Relaxed structures from a DFT study of AlMe2(OiPr) adsorbed on TiN(111), with a full layer of O in the places of the next N, and H on one O in three

They can include metastable forms and reference structures, such as a clean host or a free molecule. Learned potentials proposed many of the starting structures, and made any amorphous part.

A slab (AlC5H17N36O25Ti48), relaxed in r2SCAN+rVV10 with the first 48 atoms held:
132
Lattice="10.3475 0 0 -5.1737 8.9612 0 0 0 34" pbc="T T F"
O 1.725 0 5
O 6.898 0 5
O -0.862 1.494 5
O 4.311 1.494 5
O 1.725 2.987 5
O 6.898 2.987 5
O -0.862 4.481 5
O 4.311 4.481 5
O -3.449 5.974 5
O 1.725 5.974 5
O -0.862 7.468 5
O 4.311 7.468 5
Ti 3.449 0 5.95
Ti 8.623 0 5.95
Ti 0.862 1.494 5.95
Ti 6.036 1.494 5.95
Ti -1.725 2.987 5.95
Ti 3.449 2.987 5.95
Ti 0.862 4.481 5.95
Ti 6.036 4.481 5.95
Ti -1.725 5.974 5.95
Ti 3.449 5.974 5.95
Ti -4.311 7.468 5.95
Ti 0.862 7.468 5.95
N 0 0 7.17
N 5.174 0 7.17
N 2.587 1.494 7.17
N 7.761 1.494 7.17
N 0 2.987 7.17
N 5.174 2.987 7.17
N -2.587 4.481 7.17
N 2.587 4.481 7.17
N 0 5.974 7.17
N 5.174 5.974 7.17
N -2.587 7.468 7.17
N 2.587 7.468 7.17
Ti 1.725 0 8.389
Ti 6.898 0 8.389
Ti -0.862 1.494 8.389
Ti 4.311 1.494 8.389
Ti 1.725 2.987 8.389
Ti 6.898 2.987 8.389
Ti -0.862 4.481 8.389
Ti 4.311 4.481 8.389
Ti -3.449 5.974 8.389
Ti 1.725 5.974 8.389
Ti -0.862 7.468 8.389
Ti 4.311 7.468 8.389
N 3.447 0 9.615
N 0.858 1.496 9.614
N 6.035 1.496 9.614
N -1.721 2.988 9.617
N 3.451 2.99 9.615
N 0.86 4.477 9.615
N 6.038 4.479 9.611
N -1.724 5.981 9.617
N 3.449 5.974 9.616
N -4.306 7.468 9.618
N 0.866 7.47 9.618
N 3.447 8.955 9.616
Ti 2.578 1.501 10.841
Ti 7.762 1.488 10.831
Ti -2.584 4.487 10.837
Ti 2.579 4.483 10.832
Ti 0.006 5.973 10.849
Ti 5.172 5.974 10.838
Ti -0.001 8.957 10.838
Ti 5.173 8.96 10.842
Ti 0.003 2.991 10.863
Ti 5.173 2.992 10.856
Ti -2.58 7.476 10.853
Ti 2.593 7.455 10.856
N 6.899 0 12.074
N -0.855 1.503 12.068
N 4.321 1.492 12.053
N 1.72 2.989 12.072
N 6.889 2.987 12.061
N -0.858 4.471 12.066
N 4.316 4.477 12.058
N -3.449 5.974 12.075
N 1.729 5.984 12.07
N -0.878 7.466 12.074
N 4.299 7.473 12.064
N -3.443 8.946 12.072
Ti 3.433 2.958 13.224
Ti 8.545 2.985 13.246
Ti 0.88 4.537 13.227
Ti 3.496 5.938 13.22
Ti 3.485 0.074 13.258
Ti 8.658 0.077 13.26
Ti 0.906 1.422 13.253
Ti 6.046 1.483 13.296
Ti 6.056 4.503 13.294
Ti -1.677 5.902 13.258
Ti 0.783 7.474 13.252
Ti 5.953 7.454 13.253
O 5.174 0.002 14.273
O 2.586 1.498 14.275
O 7.753 1.49 14.272
O 5.174 2.987 14.286
O 7.756 4.479 14.27
O 0.009 5.97 14.279
O 5.17 5.959 14.276
O 5.171 8.955 14.268
O -0.01 2.981 14.359
O 2.597 4.478 14.43
O -2.588 7.465 14.386
O 2.586 7.474 14.359
H 0.029 2.995 15.326
H 2.613 7.415 15.325
H -2.596 7.459 15.348
H 4.704 3.281 15.607
Al 2.621 4.467 16.251
H 4.671 0.884 16.504
O 4.216 3.555 16.483
H 6.656 2.477 16.74
H 3.765 6.777 16.734
H 1.108 2.366 16.75
H 0.207 3.883 17.035
C 1.193 3.402 17.099
C 2.883 6.23 17.091
H 2.006 6.89 17.053
H 3.152 1.255 17.338
C 4.238 1.31 17.413
C 4.696 2.743 17.593
C 6.204 2.881 17.65
H 6.495 3.927 17.746
H 1.393 3.331 18.175
H 3.058 6.069 18.162
H 4.562 0.709 18.265
H 6.599 2.325 18.502
H 4.237 3.184 18.483

A slab (AlC5H17N36O25Ti48), relaxed in r2SCAN+rVV10 with the first 48 atoms held:
132
Lattice="10.3475 0 0 -5.1737 8.9612 0 0 0 34" pbc="T T F"
O 1.725 0 5
O 6.898 0 5
O -0.862 1.494 5
O 4.311 1.494 5
O 1.725 2.987 5
O 6.898 2.987 5
O -0.862 4.481 5
O 4.311 4.481 5
O -3.449 5.974 5
O 1.725 5.974 5
O -0.862 7.468 5
O 4.311 7.468 5
Ti 3.449 0 5.95
Ti 8.623 0 5.95
Ti 0.862 1.494 5.95
Ti 6.036 1.494 5.95
Ti -1.725 2.987 5.95
Ti 3.449 2.987 5.95
Ti 0.862 4.481 5.95
Ti 6.036 4.481 5.95
Ti -1.725 5.974 5.95
Ti 3.449 5.974 5.95
Ti -4.311 7.468 5.95
Ti 0.862 7.468 5.95
N 0 0 7.17
N 5.174 0 7.17
N 2.587 1.494 7.17
N 7.761 1.494 7.17
N 0 2.987 7.17
N 5.174 2.987 7.17
N -2.587 4.481 7.17
N 2.587 4.481 7.17
N 0 5.974 7.17
N 5.174 5.974 7.17
N -2.587 7.468 7.17
N 2.587 7.468 7.17
Ti 1.725 0 8.389
Ti 6.898 0 8.389
Ti -0.862 1.494 8.389
Ti 4.311 1.494 8.389
Ti 1.725 2.987 8.389
Ti 6.898 2.987 8.389
Ti -0.862 4.481 8.389
Ti 4.311 4.481 8.389
Ti -3.449 5.974 8.389
Ti 1.725 5.974 8.389
Ti -0.862 7.468 8.389
Ti 4.311 7.468 8.389
N 3.447 0 9.612
N 0.864 1.495 9.616
N 6.037 1.499 9.615
N -1.718 2.987 9.616
N 3.454 2.988 9.617
N 0.859 4.479 9.616
N 6.035 4.478 9.616
N -1.726 5.977 9.614
N 3.444 5.977 9.618
N -4.311 7.465 9.613
N 0.863 7.47 9.616
N 3.448 8.956 9.616
Ti 0.001 0.001 10.84
Ti 5.17 0.008 10.84
Ti 2.587 1.5 10.833
Ti 7.762 1.493 10.842
Ti 2.585 4.474 10.849
Ti 7.763 4.474 10.83
Ti 0 5.973 10.839
Ti 5.163 5.973 10.832
Ti 0.012 2.977 10.857
Ti 5.175 2.991 10.863
Ti -2.588 7.474 10.858
Ti 2.58 7.468 10.851
N -0.862 1.504 12.064
N 4.311 1.497 12.071
N 1.712 2.989 12.072
N 6.884 2.986 12.07
N -0.862 4.481 12.074
N 4.319 4.471 12.066
N -3.445 5.979 12.06
N 1.733 5.984 12.073
N -0.867 7.458 12.054
N 4.309 7.467 12.075
N 1.736 8.949 12.072
N -3.448 8.956 12.057
Ti 0.874 1.433 13.218
Ti 3.393 3.002 13.226
Ti -1.692 8.955 13.227
Ti 8.677 0.068 13.262
Ti 6.076 1.423 13.253
Ti 8.542 2.998 13.251
Ti 6.079 4.55 13.255
Ti 0.901 4.554 13.26
Ti 3.49 5.899 13.256
Ti -1.711 5.963 13.298
Ti 0.781 7.476 13.255
Ti 6.007 7.468 13.282
O 5.166 0.003 14.271
O 7.763 1.49 14.267
O -2.585 4.485 14.271
O 2.583 4.47 14.28
O -0.005 5.971 14.273
O 5.173 5.974 14.272
O -2.594 7.462 14.285
O -5.164 8.953 14.28
O 2.582 1.481 14.43
O -0.009 2.989 14.358
O 5.18 2.99 14.361
O 2.587 7.465 14.385
H 0.016 2.937 15.324
H 5.14 2.949 15.328
H 2.58 7.459 15.347
H -2.583 8.014 15.601
Al 2.557 1.452 16.251
O -2.575 8.577 16.475
H 5.839 6.694 16.589
H -0.03 1.629 16.715
H 5.114 1.665 16.767
H -2.07 5.958 16.765
H 4.306 3.244 17.019
C 0.89 2.09 17.092
C 4.19 2.154 17.099
H 0.776 3.182 17.076
H 5.314 8.171 17.416
C 5.974 7.305 17.486
C -2.928 7.742 17.612
C -1.958 6.58 17.658
H -0.928 6.936 17.703
H 0.925 1.836 18.159
H 4.132 1.963 18.178
H 5.687 6.711 18.355
H -2.155 5.958 18.533
H -2.796 8.385 18.488

A slab (AlC5H17N36O25Ti48), relaxed in r2SCAN+rVV10 with the first 48 atoms held:
132
Lattice="10.3475 0 0 -5.1737 8.9612 0 0 0 34" pbc="T T F"
O 1.725 0 5
O 6.898 0 5
O -0.862 1.494 5
O 4.311 1.494 5
O 1.725 2.987 5
O 6.898 2.987 5
O -0.862 4.481 5
O 4.311 4.481 5
O -3.449 5.974 5
O 1.725 5.974 5
O -0.862 7.468 5
O 4.311 7.468 5
Ti 3.449 0 5.95
Ti 8.623 0 5.95
Ti 0.862 1.494 5.95
Ti 6.036 1.494 5.95
Ti -1.725 2.987 5.95
Ti 3.449 2.987 5.95
Ti 0.862 4.481 5.95
Ti 6.036 4.481 5.95
Ti -1.725 5.974 5.95
Ti 3.449 5.974 5.95
Ti -4.311 7.468 5.95
Ti 0.862 7.468 5.95
N 0 0 7.17
N 5.174 0 7.17
N 2.587 1.494 7.17
N 7.761 1.494 7.17
N 0 2.987 7.17
N 5.174 2.987 7.17
N -2.587 4.481 7.17
N 2.587 4.481 7.17
N 0 5.974 7.17
N 5.174 5.974 7.17
N -2.587 7.468 7.17
N 2.587 7.468 7.17
Ti 1.725 0 8.389
Ti 6.898 0 8.389
Ti -0.862 1.494 8.389
Ti 4.311 1.494 8.389
Ti 1.725 2.987 8.389
Ti 6.898 2.987 8.389
Ti -0.862 4.481 8.389
Ti 4.311 4.481 8.389
Ti -3.449 5.974 8.389
Ti 1.725 5.974 8.389
Ti -0.862 7.468 8.389
Ti 4.311 7.468 8.389
N 0.862 1.494 9.616
N 6.037 1.5 9.617
N -1.721 2.989 9.618
N 3.455 2.987 9.618
N 0.86 4.475 9.616
N 6.034 4.481 9.615
N -1.726 5.977 9.614
N 3.445 5.977 9.614
N -4.31 7.47 9.615
N 0.866 7.469 9.617
N -1.723 8.959 9.611
N 3.447 8.958 9.615
Ti 5.176 0.006 10.836
Ti 10.34 0.003 10.832
Ti 2.585 1.493 10.838
Ti 7.767 1.492 10.849
Ti 2.586 4.479 10.842
Ti 7.76 4.477 10.838
Ti 0.002 5.969 10.831
Ti 5.165 5.982 10.841
Ti 0.007 2.974 10.856
Ti 5.181 2.995 10.853
Ti -2.587 7.472 10.856
Ti 2.59 7.471 10.863
N -0.857 1.503 12.07
N 4.312 1.494 12.075
N 1.713 2.993 12.065
N 6.883 2.985 12.074
N -0.862 4.48 12.074
N 4.318 4.466 12.072
N -3.439 5.972 12.053
N 1.732 5.984 12.068
N -0.871 7.467 12.061
N 4.307 7.47 12.072
N -3.444 8.958 12.058
N 1.729 8.952 12.066
Ti 8.641 0.056 13.228
Ti 0.91 1.457 13.221
Ti 6.02 7.438 13.224
Ti 0.785 7.466 13.246
Ti 3.47 0.024 13.292
Ti 6.085 1.422 13.258
Ti 3.367 2.973 13.253
Ti 8.544 2.994 13.252
Ti 0.898 4.557 13.26
Ti 6.073 4.555 13.259
Ti 3.493 5.903 13.252
Ti -1.715 5.964 13.296
O 2.583 1.479 14.276
O 7.77 1.49 14.279
O -2.586 4.483 14.273
O 2.584 4.475 14.268
O -0.008 5.971 14.272
O 5.173 5.979 14.275
O -2.586 7.468 14.284
O -0.005 8.96 14.27
O 0 2.994 14.359
O 5.173 2.984 14.385
O 2.577 7.462 14.36
O -5.164 8.959 14.431
H 0.023 2.935 15.325
H 5.165 2.979 15.348
H 2.62 7.47 15.327
H -3.046 7.788 15.599
Al -5.14 8.945 16.252
H -2.955 5.436 16.542
O -3.521 8.077 16.477
H 3.754 6.802 16.722
H -1.032 7.117 16.716
H 1.125 2.314 16.762
H -0.642 2.395 17.034
C 0.245 1.752 17.097
C 3.815 7.831 17.095
H 2.815 8.286 17.058
H 5.878 5.757 17.404
C 6.963 5.86 17.453
C -2.987 7.315 17.596
C -1.487 7.521 17.624
H -1.243 8.582 17.691
H 0.396 1.597 18.172
H 4.033 7.741 18.167
H -3.017 5.289 18.308
H -1.052 7.005 18.482
H -3.451 7.755 18.485

A slab (AlC5H17N36O25Ti48), relaxed in r2SCAN+rVV10 with the first 48 atoms held:
132
Lattice="10.3475 0 0 -5.1737 8.9612 0 0 0 34" pbc="T T F"
O 1.725 0 5
O 6.898 0 5
O -0.862 1.494 5
O 4.311 1.494 5
O 1.725 2.987 5
O 6.898 2.987 5
O -0.862 4.481 5
O 4.311 4.481 5
O -3.449 5.974 5
O 1.725 5.974 5
O -0.862 7.468 5
O 4.311 7.468 5
Ti 3.449 0 5.95
Ti 8.623 0 5.95
Ti 0.862 1.494 5.95
Ti 6.036 1.494 5.95
Ti -1.725 2.987 5.95
Ti 3.449 2.987 5.95
Ti 0.862 4.481 5.95
Ti 6.036 4.481 5.95
Ti -1.725 5.974 5.95
Ti 3.449 5.974 5.95
Ti -4.311 7.468 5.95
Ti 0.862 7.468 5.95
N 0 0 7.17
N 5.174 0 7.17
N 2.587 1.494 7.17
N 7.761 1.494 7.17
N 0 2.987 7.17
N 5.174 2.987 7.17
N -2.587 4.481 7.17
N 2.587 4.481 7.17
N 0 5.974 7.17
N 5.174 5.974 7.17
N -2.587 7.468 7.17
N 2.587 7.468 7.17
Ti 1.725 0 8.389
Ti 6.898 0 8.389
Ti -0.862 1.494 8.389
Ti 4.311 1.494 8.389
Ti 1.725 2.987 8.389
Ti 6.898 2.987 8.389
Ti -0.862 4.481 8.389
Ti 4.311 4.481 8.389
Ti -3.449 5.974 8.389
Ti 1.725 5.974 8.389
Ti -0.862 7.468 8.389
Ti 4.311 7.468 8.389
N 0.861 1.498 9.615
N 6.034 1.497 9.616
N -1.721 2.988 9.616
N 3.453 2.988 9.616
N 0.86 4.478 9.614
N 6.034 4.477 9.614
N -1.726 5.978 9.616
N 3.447 5.978 9.616
N -4.307 7.468 9.615
N 0.866 7.468 9.616
N -1.726 8.958 9.614
N 3.447 8.957 9.613
Ti 2.587 1.492 10.837
Ti 7.761 1.492 10.836
Ti -2.586 4.48 10.839
Ti 2.586 4.479 10.84
Ti -0.001 5.973 10.841
Ti 5.174 5.973 10.837
Ti -5.174 8.96 10.835
Ti 0.001 8.959 10.839
Ti 0 2.99 10.857
Ti 5.174 2.99 10.857
Ti -2.585 7.47 10.857
Ti 2.587 7.47 10.857
N -0.859 1.503 12.065
N 4.314 1.502 12.067
N 1.713 2.989 12.069
N 6.887 2.989 12.067
N -0.856 4.47 12.072
N 4.317 4.47 12.07
N -3.444 5.982 12.069
N 1.728 5.983 12.071
N -0.875 7.468 12.072
N 4.299 7.467 12.067
N -3.442 8.95 12.067
N 1.73 8.949 12.069
Ti 0.902 1.427 13.24
Ti 6.074 1.429 13.244
Ti 5.956 7.469 13.246
Ti 3.491 0.072 13.259
Ti 8.661 0.071 13.25
Ti 3.369 2.988 13.258
Ti 8.542 2.989 13.252
Ti 0.901 4.552 13.261
Ti 6.072 4.551 13.258
Ti -1.686 5.904 13.251
Ti 3.489 5.905 13.251
Ti 0.782 7.47 13.256
O 5.173 0.001 14.276
O 2.581 1.489 14.273
O 7.758 1.491 14.271
O 2.583 4.479 14.273
O 7.756 4.475 14.277
O -0.003 5.972 14.274
O 5.173 5.976 14.273
O 5.171 8.959 14.266
O -0.001 2.978 14.384
O 5.168 2.986 14.364
O -2.591 7.466 14.386
O 2.589 7.468 14.384
H 0.029 2.935 15.347
H 5.237 2.943 15.332
H -2.592 7.457 15.348
H 2.627 7.463 15.347
H 0.885 0.99 16.471
H 8.749 1.031 16.502
H 4.662 7.755 16.47
H 6.801 3.07 16.578
H 5.88 1.564 16.663
C 6.159 2.462 17.226
C 9.294 0.682 17.392
C 0.343 1.281 17.374
H 0.291 2.374 17.429
H 3.148 7.712 17.418
C 4.163 8.123 17.37
H 5.257 3.027 17.477
H 0.906 0.945 18.249
H 4.698 7.75 18.248
O 8.628 1.107 18.571
Al 7.17 1.938 18.812
C 6.642 2.291 20.643
H 6.487 3.36 20.817
H 5.692 1.805 20.886
H 7.386 1.94 21.36

A slab (AlC5H17N36O25Ti48), relaxed in r2SCAN+rVV10 with the first 48 atoms held:
132
Lattice="10.3475 0 0 -5.1737 8.9612 0 0 0 34" pbc="T T F"
O 1.725 0 5
O 6.898 0 5
O -0.862 1.494 5
O 4.311 1.494 5
O 1.725 2.987 5
O 6.898 2.987 5
O -0.862 4.481 5
O 4.311 4.481 5
O -3.449 5.974 5
O 1.725 5.974 5
O -0.862 7.468 5
O 4.311 7.468 5
Ti 3.449 0 5.95
Ti 8.623 0 5.95
Ti 0.862 1.494 5.95
Ti 6.036 1.494 5.95
Ti -1.725 2.987 5.95
Ti 3.449 2.987 5.95
Ti 0.862 4.481 5.95
Ti 6.036 4.481 5.95
Ti -1.725 5.974 5.95
Ti 3.449 5.974 5.95
Ti -4.311 7.468 5.95
Ti 0.862 7.468 5.95
N 0 0 7.17
N 5.174 0 7.17
N 2.587 1.494 7.17
N 7.761 1.494 7.17
N 0 2.987 7.17
N 5.174 2.987 7.17
N -2.587 4.481 7.17
N 2.587 4.481 7.17
N 0 5.974 7.17
N 5.174 5.974 7.17
N -2.587 7.468 7.17
N 2.587 7.468 7.17
Ti 1.725 0 8.389
Ti 6.898 0 8.389
Ti -0.862 1.494 8.389
Ti 4.311 1.494 8.389
Ti 1.725 2.987 8.389
Ti 6.898 2.987 8.389
Ti -0.862 4.481 8.389
Ti 4.311 4.481 8.389
Ti -3.449 5.974 8.389
Ti 1.725 5.974 8.389
Ti -0.862 7.468 8.389
Ti 4.311 7.468 8.389
N 3.45 0 9.614
N 0.861 1.5 9.617
N 6.034 1.494 9.615
N -1.724 2.986 9.616
N 3.45 2.99 9.614
N 0.857 4.479 9.617
N 6.034 4.478 9.612
N -1.727 5.977 9.617
N 3.449 5.977 9.616
N -4.305 7.469 9.616
N 0.868 7.468 9.617
N 3.45 8.957 9.614
Ti 0.003 0 10.843
Ti 2.584 1.491 10.837
Ti 7.756 1.485 10.84
Ti -2.585 4.481 10.838
Ti 2.579 4.479 10.835
Ti 5.176 5.978 10.832
Ti 0.003 8.952 10.83
Ti -0.008 2.992 10.85
Ti 5.172 2.986 10.856
Ti -0.004 5.982 10.851
Ti -2.574 7.481 10.862
Ti 2.587 7.468 10.86
N -0.854 1.504 12.07
N 4.311 1.498 12.057
N 1.722 2.987 12.076
N 6.893 2.996 12.053
N -0.852 4.469 12.073
N 4.316 4.472 12.062
N 1.73 5.982 12.066
N 6.897 5.973 12.073
N -0.875 7.467 12.071
N 4.297 7.47 12.069
N -3.448 8.949 12.065
N 1.725 8.957 12.073
Ti 3.459 0.059 13.221
Ti 6.075 1.501 13.229
Ti 3.492 5.909 13.248
Ti 0.802 7.457 13.223
Ti 8.665 0.074 13.259
Ti 0.92 1.428 13.256
Ti 3.421 2.998 13.291
Ti 8.544 2.982 13.25
Ti 6.045 4.495 13.297
Ti 0.901 4.56 13.263
Ti -1.691 5.902 13.253
Ti 5.956 7.459 13.252
O 0 -0.001 14.268
O 2.598 1.497 14.275
O 7.753 1.487 14.276
O 5.168 2.984 14.286
O 2.585 4.475 14.272
O 7.755 4.476 14.273
O -0.005 5.981 14.28
O 5.175 5.966 14.27
O 5.169 0.01 14.43
O -0.001 2.985 14.384
O -2.596 7.462 14.359
O 2.592 7.459 14.358
H -0.003 2.977 15.347
H -2.564 7.514 15.325
H 2.554 7.482 15.325
H 5.148 2.431 15.609
Al 5.162 0.035 16.251
O 5.158 1.873 16.485
H 7.251 3.596 16.494
H 4.884 4.525 16.741
H -2.586 8.836 16.729
H 2.563 8.723 16.756
H 1.69 7.189 17.032
H -1.807 7.257 17.053
C -1.673 8.346 17.088
C 1.62 8.283 17.1
H 7.688 2.09 17.319
C 7.102 3.007 17.402
C 5.632 2.693 17.591
C 4.766 3.934 17.654
H 3.713 3.669 17.76
H 1.58 8.488 18.177
H -1.623 8.581 18.159
H 7.47 3.583 18.254
H 5.483 2.076 18.483
H 5.06 4.555 18.501

A slab (AlC5H17N36O25Ti48), relaxed in r2SCAN+rVV10 with the first 48 atoms held:
132
Lattice="10.3475 0 0 -5.1737 8.9612 0 0 0 34" pbc="T T F"
O 1.725 0 5
O 6.898 0 5
O -0.862 1.494 5
O 4.311 1.494 5
O 1.725 2.987 5
O 6.898 2.987 5
O -0.862 4.481 5
O 4.311 4.481 5
O -3.449 5.974 5
O 1.725 5.974 5
O -0.862 7.468 5
O 4.311 7.468 5
Ti 3.449 0 5.95
Ti 8.623 0 5.95
Ti 0.862 1.494 5.95
Ti 6.036 1.494 5.95
Ti -1.725 2.987 5.95
Ti 3.449 2.987 5.95
Ti 0.862 4.481 5.95
Ti 6.036 4.481 5.95
Ti -1.725 5.974 5.95
Ti 3.449 5.974 5.95
Ti -4.311 7.468 5.95
Ti 0.862 7.468 5.95
N 0 0 7.17
N 5.174 0 7.17
N 2.587 1.494 7.17
N 7.761 1.494 7.17
N 0 2.987 7.17
N 5.174 2.987 7.17
N -2.587 4.481 7.17
N 2.587 4.481 7.17
N 0 5.974 7.17
N 5.174 5.974 7.17
N -2.587 7.468 7.17
N 2.587 7.468 7.17
Ti 1.725 0 8.389
Ti 6.898 0 8.389
Ti -0.862 1.494 8.389
Ti 4.311 1.494 8.389
Ti 1.725 2.987 8.389
Ti 6.898 2.987 8.389
Ti -0.862 4.481 8.389
Ti 4.311 4.481 8.389
Ti -3.449 5.974 8.389
Ti 1.725 5.974 8.389
Ti -0.862 7.468 8.389
Ti 4.311 7.468 8.389
N 3.45 0 9.614
N 0.861 1.5 9.617
N 6.034 1.494 9.615
N -1.724 2.986 9.617
N 3.45 2.99 9.614
N 0.857 4.479 9.616
N 6.034 4.478 9.612
N -1.727 5.977 9.617
N 3.449 5.977 9.616
N -4.304 7.469 9.617
N 0.867 7.468 9.617
N 3.45 8.957 9.614
Ti 0.003 0 10.843
Ti 2.584 1.491 10.837
Ti 7.756 1.485 10.839
Ti -2.585 4.482 10.838
Ti 2.579 4.48 10.835
Ti 5.176 5.978 10.832
Ti 0.002 8.952 10.83
Ti -0.008 2.992 10.851
Ti 5.172 2.986 10.855
Ti -0.003 5.982 10.851
Ti -2.574 7.482 10.862
Ti 2.587 7.468 10.861
N -0.854 1.505 12.071
N 4.312 1.497 12.057
N 1.721 2.988 12.075
N 6.893 2.996 12.053
N -0.852 4.469 12.074
N 4.317 4.473 12.061
N 1.731 5.982 12.066
N 6.898 5.973 12.073
N -0.875 7.467 12.072
N 4.297 7.47 12.069
N -3.448 8.949 12.065
N 1.725 8.957 12.072
Ti 3.459 0.06 13.223
Ti 6.074 1.501 13.227
Ti 3.492 5.909 13.248
Ti 0.802 7.457 13.224
Ti 8.665 0.074 13.259
Ti 0.92 1.428 13.256
Ti 3.422 2.996 13.283
Ti 8.543 2.983 13.253
Ti 6.047 4.495 13.3
Ti 0.901 4.56 13.263
Ti -1.69 5.901 13.254
Ti 5.956 7.459 13.251
O 0.001 -0.001 14.267
O 2.598 1.498 14.278
O 7.753 1.486 14.273
O 5.168 2.985 14.285
O 2.585 4.476 14.273
O 7.755 4.476 14.273
O -0.005 5.981 14.28
O 5.176 5.966 14.271
O 5.168 0.01 14.43
O 0 2.985 14.384
O -2.595 7.461 14.359
O 2.592 7.462 14.36
H -0.008 2.978 15.347
H -2.57 7.507 15.326
H 2.55 7.494 15.326
H 5.182 2.434 15.601
Al 5.142 0.038 16.252
O 5.194 1.873 16.477
H 3.25 3.746 16.596
H -2.622 8.83 16.709
H 5.683 4.499 16.754
H 2.522 8.766 16.775
H 1.702 7.192 17.01
H -1.819 7.276 17.08
C 1.594 8.281 17.1
C -1.703 8.369 17.091
H 2.737 2.272 17.437
C 3.394 3.141 17.495
C 4.843 2.712 17.613
C 5.807 3.88 17.647
H 6.839 3.529 17.684
H 1.535 8.463 18.18
H -1.671 8.626 18.158
H 3.112 3.739 18.363
H 4.985 2.074 18.49
H 5.613 4.502 18.522

A slab (AlC5H17N36O25Ti48), relaxed in r2SCAN+rVV10 with the first 48 atoms held:
132
Lattice="10.3475 0 0 -5.1737 8.9612 0 0 0 34" pbc="T T F"
O 1.725 0 5
O 6.898 0 5
O -0.862 1.494 5
O 4.311 1.494 5
O 1.725 2.987 5
O 6.898 2.987 5
O -0.862 4.481 5
O 4.311 4.481 5
O -3.449 5.974 5
O 1.725 5.974 5
O -0.862 7.468 5
O 4.311 7.468 5
Ti 3.449 0 5.95
Ti 8.623 0 5.95
Ti 0.862 1.494 5.95
Ti 6.036 1.494 5.95
Ti -1.725 2.987 5.95
Ti 3.449 2.987 5.95
Ti 0.862 4.481 5.95
Ti 6.036 4.481 5.95
Ti -1.725 5.974 5.95
Ti 3.449 5.974 5.95
Ti -4.311 7.468 5.95
Ti 0.862 7.468 5.95
N 0 0 7.17
N 5.174 0 7.17
N 2.587 1.494 7.17
N 7.761 1.494 7.17
N 0 2.987 7.17
N 5.174 2.987 7.17
N -2.587 4.481 7.17
N 2.587 4.481 7.17
N 0 5.974 7.17
N 5.174 5.974 7.17
N -2.587 7.468 7.17
N 2.587 7.468 7.17
Ti 1.725 0 8.389
Ti 6.898 0 8.389
Ti -0.862 1.494 8.389
Ti 4.311 1.494 8.389
Ti 1.725 2.987 8.389
Ti 6.898 2.987 8.389
Ti -0.862 4.481 8.389
Ti 4.311 4.481 8.389
Ti -3.449 5.974 8.389
Ti 1.725 5.974 8.389
Ti -0.862 7.468 8.389
Ti 4.311 7.468 8.389
N 0.86 1.493 9.613
N 6.032 1.499 9.616
N -1.721 2.987 9.614
N 3.45 2.989 9.616
N 0.863 4.479 9.612
N 6.036 4.477 9.616
N -1.723 5.976 9.616
N 3.448 5.979 9.617
N -4.307 7.465 9.618
N 0.866 7.471 9.615
N -1.728 8.958 9.616
N 3.448 8.959 9.616
Ti 5.172 0.001 10.843
Ti 2.587 1.495 10.84
Ti 7.754 1.493 10.829
Ti -2.587 4.48 10.84
Ti 2.592 4.485 10.833
Ti 0.009 5.974 10.841
Ti 5.169 5.969 10.849
Ti -5.169 8.953 10.833
Ti 0.006 2.989 10.858
Ti 5.159 2.993 10.857
Ti -2.583 7.462 10.851
Ti 2.589 7.47 10.863
N -0.859 1.5 12.06
N 4.321 1.499 12.064
N 1.719 2.984 12.059
N 6.899 2.987 12.073
N -0.868 4.472 12.054
N 4.32 4.471 12.072
N -3.445 5.986 12.073
N 1.728 5.976 12.072
N -0.878 7.471 12.072
N 4.3 7.469 12.066
N 1.731 8.948 12.07
N -3.449 8.959 12.076
Ti 3.392 2.967 13.217
Ti 0.84 4.506 13.228
Ti 3.49 5.932 13.225
Ti 3.481 0.081 13.261
Ti 8.662 0.072 13.254
Ti 6.086 1.429 13.252
Ti 0.875 1.467 13.29
Ti 8.607 2.991 13.295
Ti 6.08 4.55 13.259
Ti -1.677 5.909 13.252
Ti 0.781 7.466 13.253
Ti 5.951 7.466 13.256
O 5.17 0 14.268
O 2.576 1.498 14.277
O 7.763 1.497 14.271
O -0.001 2.979 14.287
O 7.761 4.475 14.273
O 0.005 5.968 14.274
O 5.167 5.965 14.28
O -5.173 8.96 14.271
O 5.179 2.98 14.358
O 2.579 4.47 14.429
O -2.589 7.465 14.385
O 2.588 7.475 14.36
H 5.112 2.975 15.324
H 2.582 7.428 15.327
H -2.592 7.463 15.348
H 0.482 3.247 15.611
Al 2.559 4.448 16.25
O 0.96 3.542 16.485
H -1.575 4.502 16.492
H 3.964 2.284 16.717
H 9.144 1.988 16.757
H 1.525 6.819 16.768
H 3.293 6.821 17.026
C 3.939 3.316 17.086
H 4.954 3.736 17.062
C 2.378 6.218 17.103
H -0.484 5.636 17.308
C -0.988 4.673 17.398
C 0.015 3.554 17.593
C -0.63 2.186 17.667
H 0.124 1.406 17.778
H 3.702 3.235 18.154
H 2.231 6.081 18.181
H -1.669 4.71 18.251
H 9.034 2.139 18.517
H 0.627 3.738 18.482
